Relaxed surfaces of PtSe2 (R-3m)

Miller indices refer to the conventional cell with roughly a = 3.7 Å, c = 18.1 Å. A slab's termination, or an adsorbate's site, needn't be the most stable one. Unless it was free, the lattice is the bulk crystal's, which may come from another functional.

A (0001) slab (3 Pt and 6 Se atoms), relaxed in r2SCAN:
9
Lattice="3.7067 0 0 -1.8534 3.2101 0 0 0 28.9401" pbc="T T F"
Se 0 0 7.205
Pt 0 2.14 8.524
Se 1.853 1.07 9.839
Se 0 2.14 13.152
Pt 1.853 1.07 14.47
Se 0 0 15.788
Se 1.853 1.07 19.101
Pt 0 0 20.416
Se 0 2.14 21.735
